Relaxed structures from a DFT study of In on Si's site at the extrinsic stacking fault on (111) in Si (Fd-3m)

They can include metastable forms, forms that only their symmetry keeps from distorting, and reference structures, such as a clean host or a free molecule. Many lattices were held, and may come from another functional. Learned potentials proposed many of the starting structures, and made any amorphous part.

A periodic cell with the fault and a point defect at one site (1 In and 239 Si atoms, charge -1), relaxed in r2SCAN:
240
Lattice="11.54 -6.6626 0 0 13.3252 0 0 0 31.4439" pbc="T T T"
Si 11.539 -6.663 2.342
Si 5.761 -3.327 2.328
Si 9.615 -3.331 2.335
Si 3.846 0 2.335
Si 7.692 0 2.339
Si 11.539 -0.009 2.328
Si 1.923 3.331 2.335
Si 5.776 3.336 2.328
Si 9.616 3.331 2.335
Si 3.845 6.663 2.339
Si 7.692 6.663 2.335
Si 1.922 9.993 2.335
Si 7.683 -4.436 3.106
Si 1.924 -1.112 3.124
Si 5.768 -1.11 3.124
Si 9.615 -1.112 3.124
Si -0.001 2.223 3.125
Si 3.855 2.226 3.105
Si 7.693 2.221 3.124
Si 1.922 5.551 3.124
Si 5.77 5.553 3.124
Si 9.614 5.551 3.125
Si -0.001 8.872 3.106
Si 3.845 8.884 3.124
Si 7.678 -4.434 5.453
Si 11.539 -4.442 5.479
Si 1.922 -1.111 5.479
Si 5.768 -1.109 5.481
Si 9.615 -1.112 5.481
Si 3.859 2.229 5.453
Si 7.694 2.221 5.481
Si 11.539 2.205 5.453
Si 1.923 5.551 5.481
Si 5.77 5.553 5.481
Si 9.616 5.552 5.479
Si 3.844 8.884 5.481
Si 9.592 -5.539 6.238
Si 1.946 1.124 6.237
Si -0.001 11.077 6.237
Si 3.845 -2.221 6.268
Si 7.69 -2.222 6.264
Si 11.539 -2.222 6.268
Si 5.769 1.113 6.264
Si 9.618 1.11 6.264
Si 3.847 4.44 6.264
Si 7.693 4.442 6.268
Si 1.92 7.772 6.264
Si 5.769 7.775 6.264
Si 9.606 -5.547 8.579
Si 3.848 -2.222 8.626
Si 7.699 -2.225 8.622
Si 1.933 1.116 8.578
Si 5.762 1.107 8.622
Si 9.616 1.117 8.622
Si -0.001 4.443 8.626
Si 3.84 4.437 8.622
Si 7.691 4.44 8.626
Si 1.922 7.78 8.622
Si 5.776 7.77 8.622
Si -0.001 11.092 8.579
Si 0 0 9.237
Si 5.773 -3.334 9.409
Si 9.621 -3.337 9.412
Si 3.839 -0.001 9.412
Si 7.692 0 9.399
Si 1.918 3.326 9.412
Si 5.765 3.329 9.409
Si 9.618 3.338 9.412
Si -0.001 6.667 9.409
Si 3.846 6.663 9.399
Si 7.7 6.661 9.412
Si 1.92 10 9.412
Si 5.779 -3.337 11.766
Si 9.611 -3.291 11.773
In 0 -0.001 11.75
Si 3.884 -0.017 11.773
Si 7.693 0 11.754
Si 5.76 3.325 11.766
Si 9.583 3.306 11.773
Si 1.928 3.371 11.773
Si 7.655 6.645 11.773
Si 0 6.673 11.766
Si 3.846 6.662 11.754
Si 1.955 9.969 11.773
Si 7.704 -4.449 12.547
Si 5.802 -1.115 12.54
Si 9.605 -1.081 12.54
Si 3.835 2.214 12.547
Si 7.673 2.196 12.54
Si 5.738 5.546 12.54
Si 1.935 5.582 12.54
Si -0.001 8.895 12.547
Si 3.866 8.858 12.54
Si 2.053 -1.186 12.602
Si 0 2.37 12.602
Si 9.487 5.477 12.602
Si 7.699 -4.445 14.925
Si 1.949 -1.126 14.946
Si 5.774 -1.112 14.917
Si 9.616 -1.107 14.917
Si 3.842 2.217 14.925
Si 7.691 2.217 14.917
Si 0 2.25 14.946
Si 9.591 5.537 14.946
Si 1.925 5.556 14.917
Si 5.766 5.551 14.917
Si 0 8.889 14.925
Si 3.85 8.88 14.917
Si 5.773 -3.333 15.706
Si 9.613 -3.323 15.724
Si 0 -0.001 15.681
Si 3.856 -0.001 15.724
Si 7.693 0 15.71
Si 1.927 3.339 15.724
Si 5.767 3.329 15.706
Si 9.611 3.323 15.724
Si 0 6.665 15.706
Si 3.847 6.662 15.71
Si 7.684 6.661 15.724
Si 1.929 9.985 15.724
Si 0.001 -0.001 18.037
Si 5.771 -3.331 18.06
Si 9.61 -3.327 18.07
Si 3.856 0.003 18.07
Si 7.695 0 18.063
Si 1.932 3.336 18.07
Si 5.772 3.331 18.06
Si 9.617 3.321 18.07
Si 0.001 6.661 18.06
Si 3.848 6.662 18.063
Si 7.686 6.666 18.07
Si 1.925 9.984 18.07
Si 9.62 -5.554 18.842
Si 3.848 -2.222 18.849
Si 1.922 1.109 18.842
Si 0.001 4.441 18.849
Si 7.694 4.441 18.849
Si 0.001 11.106 18.842
Si 7.689 -2.219 18.856
Si 5.776 1.113 18.856
Si 9.618 1.104 18.857
Si 3.853 4.444 18.856
Si 1.924 7.767 18.856
Si 5.766 7.776 18.856
Si 9.618 -5.553 21.216
Si 3.849 -2.222 21.222
Si 7.692 -2.22 21.227
Si 1.924 1.109 21.216
Si 5.774 1.111 21.227
Si 9.618 1.106 21.227
Si 0.002 4.442 21.222
Si 3.851 4.442 21.227
Si 7.694 4.44 21.222
Si 1.925 7.769 21.227
Si 5.769 7.774 21.227
Si 0.001 11.104 21.216
Si 5.77 -3.331 22.016
Si 9.618 -3.333 22.009
Si 0.002 -0.001 22.006
Si 3.848 0 22.009
Si 7.695 -0.001 22.017
Si 1.925 3.33 22.009
Si 5.773 3.331 22.016
Si 9.619 3.331 22.009
Si 0.002 6.66 22.016
Si 3.848 6.662 22.017
Si 7.696 6.662 22.009
Si 1.924 9.994 22.009
Si 5.771 -3.332 24.366
Si 9.618 -3.333 24.361
Si 0.001 -0.001 24.358
Si 3.847 -0.001 24.362
Si 7.695 -0.001 24.367
Si 1.925 3.33 24.362
Si 5.772 3.33 24.366
Si 9.618 3.33 24.362
Si 0.001 6.661 24.367
Si 3.848 6.662 24.367
Si 7.695 6.662 24.361
Si 1.924 9.993 24.362
Si 7.695 -4.443 25.148
Si 1.924 -1.111 25.145
Si 5.771 -1.111 25.148
Si 9.618 -1.112 25.149
Si 0.001 2.219 25.145
Si 3.848 2.22 25.148
Si 7.696 2.22 25.149
Si 1.925 5.55 25.149
Si 5.772 5.552 25.148
Si 9.619 5.552 25.145
Si 0.002 8.883 25.148
Si 3.847 8.883 25.148
Si 7.694 -4.443 27.502
Si 1.922 -1.11 27.499
Si 5.77 -1.111 27.501
Si 9.617 -1.112 27.502
Si 0 2.219 27.499
Si 3.847 2.22 27.502
Si 7.694 2.22 27.502
Si 1.924 5.551 27.502
Si 5.771 5.552 27.501
Si 9.618 5.552 27.499
Si 0 8.883 27.502
Si 3.846 8.883 27.501
Si 9.618 -5.553 28.287
Si 3.846 -2.221 28.283
Si 7.694 -2.221 28.287
Si 1.923 1.109 28.287
Si 5.771 1.11 28.287
Si 9.617 1.109 28.287
Si 0.001 4.439 28.283
Si 3.848 4.441 28.287
Si 7.696 4.442 28.283
Si 1.924 7.772 28.287
Si 5.77 7.773 28.287
Si 0.001 11.104 28.287
Si 9.616 -5.553 30.642
Si 3.843 -2.22 30.635
Si 7.692 -2.221 30.64
Si 1.922 1.11 30.642
Si 5.77 1.111 30.641
Si 9.616 1.109 30.641
Si -0.001 4.438 30.635
Si 3.847 4.442 30.641
Si 7.696 4.443 30.635
Si 1.923 7.772 30.641
Si 5.769 7.773 30.64
Si -0.001 11.105 30.642
Si 5.765 -3.329 31.42
Si 9.616 -3.331 31.425
Si 0 0 31.43
Si 3.847 -0.001 31.425
Si 7.693 0 31.428
Si 1.923 3.331 31.425
Si 5.774 3.334 31.42
Si 9.616 3.331 31.425
Si 0 6.657 31.42
Si 3.846 6.662 31.428
Si 7.692 6.662 31.425
Si 1.923 9.993 31.425

A periodic cell with the fault and a point defect at one site (1 In and 239 Si atoms, charge -1), relaxed in r2SCAN:
240
Lattice="11.54 -6.6626 0 0 13.3252 0 0 0 31.4439" pbc="T T T"
Si 9.588 -3.325 2.342
Si 3.847 -0.147 2.285
Si 0.01 0.006 2.343
Si 7.684 0.006 2.343
Si 11.52 0.022 2.343
Si 9.645 3.338 2.342
Si 1.796 3.405 2.285
Si 5.897 3.405 2.285
Si 3.847 6.651 2.342
Si 7.713 6.684 2.342
Si 1.915 9.966 2.342
Si 5.778 9.966 2.343
Si 7.694 -4.442 3.122
Si 11.503 -4.426 3.112
Si 5.775 -1.151 3.112
Si 9.608 -1.105 3.119
In 3.847 2.221 3.124
Si 7.731 2.237 3.112
Si 1.891 5.577 3.112
Si 5.803 5.577 3.112
Si 9.626 5.558 3.119
Si 0 8.884 3.122
Si 3.847 8.873 3.119
Si 1.919 12.174 3.112
Si 7.693 -4.442 5.48
Si 1.928 -1.104 5.475
Si 5.765 -1.104 5.475
Si 9.613 -1.109 5.477
Si 0.008 2.222 5.475
Si 7.686 2.222 5.475
Si 1.926 5.545 5.475
Si 5.767 5.545 5.474
Si 9.619 5.554 5.477
Si 0 8.884 5.48
Si 3.847 8.88 5.477
Si 3.847 2.221 5.641
Si 9.622 -5.549 6.262
Si 3.847 -2.222 6.261
Si 7.688 -2.218 6.262
Si 1.915 1.106 6.307
Si 5.779 1.105 6.307
Si 9.611 1.114 6.262
Si -0.001 4.442 6.26
Si 7.695 4.442 6.261
Si 3.847 4.452 6.307
Si 1.923 7.767 6.262
Si 5.77 7.767 6.261
Si 0.006 11.108 6.262
Si 3.846 -2.22 8.618
Si 7.695 -2.22 8.62
Si 1.901 1.097 8.649
Si 5.792 1.097 8.649
Si 9.617 1.109 8.62
Si 0 4.441 8.618
Si 7.692 4.441 8.618
Si 11.538 4.442 8.62
Si 3.846 4.468 8.649
Si 1.924 7.774 8.62
Si 5.768 7.774 8.62
Si 9.616 7.771 8.62
Si 5.77 -3.33 9.403
Si 9.617 -3.332 9.403
Si 3.847 0 9.407
Si 7.707 -0.008 9.429
Si 1.924 3.331 9.407
Si 5.77 3.331 9.407
Si 9.616 3.33 9.404
Si 0.001 6.663 9.403
Si 3.847 6.679 9.429
Si 7.692 6.663 9.404
Si 11.526 6.655 9.429
Si 1.922 9.995 9.404
Si 5.77 -3.33 11.758
Si 9.617 -3.332 11.758
Si 3.846 -0.002 11.759
Si 7.703 -0.006 11.775
Si 1.921 3.332 11.759
Si 5.771 3.332 11.759
Si 9.616 3.33 11.758
Si 0.001 6.662 11.758
Si 3.846 6.674 11.775
Si 7.692 6.662 11.758
Si 11.53 6.657 11.775
Si 1.923 9.995 11.758
Si 7.693 -4.442 12.547
Si 11.539 -4.443 12.549
Si 5.771 -1.111 12.549
Si 3.846 2.221 12.545
Si 7.694 2.22 12.549
Si 1.924 5.554 12.549
Si 5.769 5.554 12.549
Si 0 8.883 12.547
Si 1.922 12.214 12.549
Si 9.624 -1.115 12.557
Si 9.609 5.548 12.557
Si 3.846 8.892 12.557
Si 7.693 -4.442 14.921
Si 1.923 -1.111 14.922
Si 5.77 -1.111 14.922
Si 9.62 -1.112 14.927
Si -0.001 2.221 14.922
Si 3.847 2.221 14.919
Si 7.694 2.221 14.922
Si 1.923 5.553 14.922
Si 5.77 5.553 14.922
Si 9.613 5.55 14.927
Si 0 8.883 14.921
Si 3.847 8.888 14.927
Si 5.771 -3.33 15.712
Si 9.616 -3.333 15.712
Si 3.846 0 15.708
Si 7.694 -0.001 15.709
Si 1.923 3.331 15.708
Si 5.77 3.331 15.708
Si 9.616 3.33 15.712
Si 0.001 6.663 15.712
Si 3.846 6.664 15.709
Si 7.692 6.663 15.712
Si 11.539 6.662 15.71
Si 1.922 9.995 15.712
Si 5.771 -3.331 18.061
Si 9.617 -3.332 18.061
Si 0 0 18.06
Si 3.847 0 18.058
Si 7.694 0 18.059
Si 1.924 3.331 18.058
Si 5.771 3.332 18.058
Si 9.617 3.331 18.061
Si 0.001 6.663 18.061
Si 3.847 6.663 18.059
Si 7.693 6.663 18.061
Si 1.923 9.994 18.061
Si 9.617 -5.553 18.848
Si 3.847 -2.22 18.848
Si 7.694 -2.221 18.848
Si 1.924 1.111 18.845
Si 5.77 1.111 18.845
Si 9.617 1.11 18.848
Si 0.001 4.441 18.848
Si 3.847 4.441 18.845
Si 7.693 4.442 18.848
Si 1.924 7.773 18.848
Si 5.77 7.773 18.848
Si 0 11.104 18.848
Si 9.617 -5.552 21.22
Si 3.847 -2.22 21.221
Si 7.694 -2.221 21.22
Si 1.925 1.111 21.217
Si 5.769 1.111 21.217
Si 9.617 1.11 21.22
Si 0.001 4.441 21.221
Si 3.847 4.44 21.217
Si 7.693 4.442 21.221
Si 1.924 7.773 21.22
Si 5.771 7.773 21.22
Si 0 11.104 21.22
Si 5.771 -3.331 22.009
Si 9.617 -3.331 22.009
Si 0.003 0.001 22.004
Si 3.847 0.001 22.009
Si 7.692 0.001 22.004
Si 1.925 3.331 22.01
Si 5.77 3.331 22.01
Si 9.617 3.331 22.009
Si 0.001 6.663 22.009
Si 3.847 6.66 22.004
Si 7.694 6.663 22.009
Si 1.924 9.994 22.009
Si 5.77 -3.332 24.361
Si 9.617 -3.331 24.361
Si 0.005 0.002 24.353
Si 3.847 0.001 24.362
Si 7.69 0.002 24.353
Si 1.925 3.331 24.362
Si 5.77 3.331 24.362
Si 9.617 3.332 24.361
Si 0 6.663 24.361
Si 3.847 6.658 24.353
Si 7.694 6.663 24.361
Si 1.924 9.994 24.361
Si 7.694 -4.442 25.147
Si 1.924 -1.11 25.145
Si 5.771 -1.11 25.145
Si 9.611 -1.107 25.136
Si 0.001 2.22 25.145
Si 7.694 2.22 25.145
Si 1.925 5.552 25.145
Si 5.77 5.552 25.145
Si 9.624 5.556 25.136
Si 0.001 8.884 25.147
Si 3.847 8.876 25.136
Si 3.847 2.221 25.151
Si 7.694 -4.442 27.502
Si 1.926 -1.11 27.5
Si 5.768 -1.11 27.5
Si 9.605 -1.104 27.486
Si 0.002 2.222 27.5
Si 3.847 2.221 27.507
Si 7.692 2.222 27.5
Si 1.923 5.55 27.5
Si 5.771 5.55 27.5
Si 9.629 5.559 27.486
Si 0 8.883 27.502
Si 3.847 8.87 27.486
Si 9.62 -5.55 28.286
Si 7.691 -2.22 28.286
Si 11.525 -2.212 28.262
Si 1.924 1.11 28.294
Si 5.771 1.11 28.294
Si 9.615 1.113 28.286
Si 3.847 4.442 28.294
Si 7.71 4.451 28.262
Si 1.923 7.77 28.286
Si 5.771 7.77 28.286
Si 0.004 11.105 28.285
Si 3.847 11.086 28.263
Si 9.618 -5.55 30.642
Si 7.691 -2.221 30.642
Si 11.524 -2.212 30.607
Si 9.616 1.113 30.642
Si 7.709 4.451 30.607
Si 1.922 7.77 30.642
Si 5.772 7.771 30.642
Si 0.003 11.104 30.642
Si 3.847 11.086 30.608
Si 1.927 1.112 30.651
Si 5.767 1.112 30.651
Si 3.847 4.438 30.651
Si 9.615 -3.327 31.425
Si 0.002 0.001 31.429
Si 3.847 -0.038 31.403
Si 7.692 0.001 31.429
Si 11.536 0 31.426
Si 9.619 3.335 31.426
Si 1.891 3.35 31.403
Si 5.803 3.35 31.403
Si 3.847 6.661 31.429
Si 7.698 6.662 31.426
Si 1.926 9.99 31.425
Si 5.768 9.99 31.426

A periodic cell with the fault and a point defect at one site (1 In and 239 Si atoms, charge -1), relaxed in r2SCAN:
240
Lattice="11.54 -6.6626 0 0 13.3252 0 0 0 31.4439" pbc="T T T"
Si 5.766 -3.329 2.337
Si 9.619 -3.338 2.334
Si 3.839 0.001 2.334
Si 7.693 0 2.341
Si 1.92 3.325 2.334
Si 5.773 3.333 2.337
Si 9.621 3.337 2.334
Si 0 6.659 2.337
Si 3.846 6.663 2.341
Si 7.7 6.664 2.334
Si 1.918 10 2.334
Si 0 0 2.502
Si 7.692 -4.441 3.12
Si 5.764 -1.107 3.122
Si 9.617 -1.117 3.122
Si 3.848 2.222 3.12
Si 7.699 2.225 3.122
Si 1.923 5.546 3.122
Si 5.776 5.556 3.122
Si 0 8.882 3.12
Si 3.841 8.887 3.122
Si 1.932 -1.115 3.166
Si 0 2.231 3.167
Si 9.608 5.547 3.166
Si 7.694 -4.441 5.477
Si 1.946 -1.123 5.508
Si 5.77 -1.111 5.48
Si 9.618 -1.109 5.48
Si 0 2.249 5.508
Si 3.846 2.221 5.478
Si 7.692 2.223 5.48
Si 9.593 5.54 5.508
Si 1.922 5.554 5.48
Si 5.77 5.551 5.48
Si 0 8.885 5.478
Si 3.848 8.885 5.48
Si 9.617 -5.552 6.266
Si 3.861 -2.228 6.291
Si 7.695 -2.22 6.264
Si 1.923 1.111 6.266
Si 5.769 1.11 6.264
Si 9.616 1.112 6.264
Si 3.845 4.443 6.264
Si 7.68 4.435 6.291
Si 0 4.459 6.291
Si 1.924 7.775 6.264
Si 5.771 7.773 6.264
Si 0 11.106 6.266
Si 9.615 -5.55 8.62
Si 3.857 -2.225 8.638
Si 7.695 -2.22 8.62
Si 1.925 1.113 8.62
Si 5.769 1.111 8.62
Si 9.617 1.113 8.62
Si 3.846 4.442 8.62
Si 7.684 4.437 8.639
Si 0 4.454 8.639
Si 1.924 7.775 8.62
Si 5.771 7.774 8.62
Si 0 11.104 8.62
Si 5.778 -3.334 9.415
Si 9.617 -3.329 9.408
Si 0 0.001 9.403
Si 3.848 0.001 9.408
Si 7.694 0.001 9.405
Si 1.924 3.333 9.408
Si 5.763 3.328 9.416
Si 9.616 3.332 9.408
Si 0 6.672 9.416
Si 3.847 6.664 9.405
Si 7.693 6.663 9.408
Si 1.924 9.995 9.408
Si 5.774 -3.333 11.765
Si 9.616 -3.33 11.76
Si 0 0.001 11.756
Si 3.847 0.001 11.76
Si 7.694 0.001 11.758
Si 1.924 3.333 11.76
Si 5.766 3.33 11.765
Si 9.617 3.332 11.76
Si 0 6.668 11.765
Si 3.847 6.663 11.758
Si 7.693 6.664 11.76
Si 1.924 9.994 11.76
Si 1.924 -1.109 12.546
Si 5.771 -1.11 12.548
Si 9.617 -1.108 12.548
Si 0 2.222 12.546
Si 7.693 2.222 12.548
Si 1.924 5.554 12.548
Si 5.77 5.553 12.548
Si 9.617 5.553 12.546
Si 3.848 8.884 12.548
Si 7.696 -4.442 12.552
Si 3.845 2.221 12.552
Si 0.001 8.887 12.552
Si 7.694 -4.442 14.923
Si 1.924 -1.11 14.919
Si 5.771 -1.11 14.921
Si 9.617 -1.11 14.921
Si 0 2.221 14.919
Si 3.847 2.221 14.923
Si 7.694 2.221 14.921
Si 1.924 5.553 14.921
Si 5.77 5.553 14.921
Si 9.617 5.553 14.919
Si 0.001 8.885 14.923
Si 3.847 8.884 14.921
Si 5.77 -3.331 15.709
Si 9.617 -3.331 15.708
Si 0 0 15.708
Si 3.847 0 15.708
Si 7.694 0 15.709
Si 1.923 3.332 15.708
Si 5.77 3.332 15.709
Si 9.617 3.332 15.708
Si 0 6.663 15.709
Si 3.847 6.663 15.709
Si 7.694 6.663 15.708
Si 1.924 9.995 15.708
Si 5.77 -3.331 18.059
Si 9.617 -3.332 18.058
Si 0.001 0 18.059
Si 3.847 0.001 18.058
Si 7.694 0 18.058
Si 1.924 3.33 18.058
Si 5.771 3.331 18.059
Si 9.618 3.331 18.058
Si 0.001 6.662 18.059
Si 3.847 6.663 18.058
Si 7.694 6.663 18.058
Si 1.923 9.994 18.058
Si 9.617 -5.553 18.847
Si 3.846 -2.22 18.842
Si 7.694 -2.221 18.846
Si 1.923 1.11 18.847
Si 5.77 1.11 18.846
Si 9.617 1.11 18.846
Si 0 4.44 18.842
Si 3.847 4.442 18.846
Si 7.695 4.443 18.842
Si 1.924 7.773 18.846
Si 5.77 7.773 18.846
Si 0 11.105 18.847
Si 9.618 -5.553 21.221
Si 3.843 -2.219 21.212
Si 7.693 -2.222 21.219
Si 1.923 1.109 21.221
Si 5.771 1.11 21.219
Si 9.617 1.109 21.219
Si 0 4.436 21.212
Si 3.847 4.441 21.219
Si 7.698 4.443 21.212
Si 1.924 7.772 21.219
Si 5.77 7.772 21.219
Si 0 11.104 21.221
Si 5.764 -3.328 21.998
Si 9.618 -3.332 22.008
Si 0.001 -0.001 22.013
Si 3.847 -0.001 22.008
Si 7.694 -0.001 22.009
Si 1.923 3.331 22.008
Si 5.777 3.334 21.998
Si 9.617 3.331 22.008
Si 0.001 6.655 21.998
Si 3.847 6.662 22.009
Si 7.694 6.662 22.008
Si 1.924 9.994 22.008
Si 5.759 -3.326 24.347
Si 5.781 3.337 24.347
Si 0 6.648 24.347
Si 9.616 -3.334 24.36
Si 0 -0.001 24.368
Si 3.845 0 24.36
Si 7.693 -0.001 24.363
Si 1.924 3.328 24.36
Si 9.619 3.331 24.36
Si 3.847 6.662 24.363
Si 7.695 6.663 24.36
Si 1.921 9.993 24.36
Si 7.678 -4.434 25.123
Si 5.768 -1.109 25.146
Si 9.616 -1.115 25.146
Si 3.863 2.229 25.123
Si 7.696 2.221 25.146
Si 1.924 5.548 25.146
Si 5.773 5.553 25.146
Si 0 8.864 25.123
Si 3.844 8.884 25.146
Si 1.924 -1.112 25.155
Si 0 2.22 25.154
Si 9.617 5.551 25.154
Si 7.678 -4.434 27.468
Si 1.92 -1.109 27.512
Si 5.769 -1.109 27.502
Si 9.615 -1.114 27.502
Si 0 2.216 27.511
Si 3.862 2.229 27.468
Si 7.696 2.22 27.502
Si 1.925 5.549 27.502
Si 5.771 5.554 27.502
Si 9.62 5.553 27.511
Si 0 8.865 27.468
Si 3.844 8.882 27.502
Si 9.584 -5.535 28.264
Si 3.845 -2.221 28.288
Si 7.689 -2.222 28.285
Si 1.956 1.128 28.263
Si 5.772 1.114 28.285
Si 9.619 1.106 28.285
Si 0 4.439 28.288
Si 3.851 4.44 28.285
Si 7.695 4.442 28.288
Si 1.921 7.769 28.285
Si 5.768 7.776 28.285
Si 0 11.066 28.264
Si 9.49 -5.48 30.59
Si 3.837 -2.216 30.646
Si 7.673 -2.2 30.646
Si 5.799 1.117 30.646
Si 9.607 1.082 30.646
Si 2.05 1.183 30.59
Si 0 4.43 30.646
Si 7.703 4.447 30.646
Si 3.867 4.463 30.646
Si 1.932 7.745 30.646
Si 5.741 7.779 30.646
Si 0 10.958 30.591
Si 5.761 -3.327 31.422
Si 9.584 -3.307 31.415
In 0 0 31.43
Si 3.884 0.015 31.415
Si 7.693 0 31.426
Si 5.779 3.336 31.422
Si 9.612 3.291 31.415
Si 1.956 3.355 31.415
Si 0 6.652 31.422
Si 3.847 6.662 31.426
Si 7.656 6.678 31.415
Si 1.928 9.953 31.415
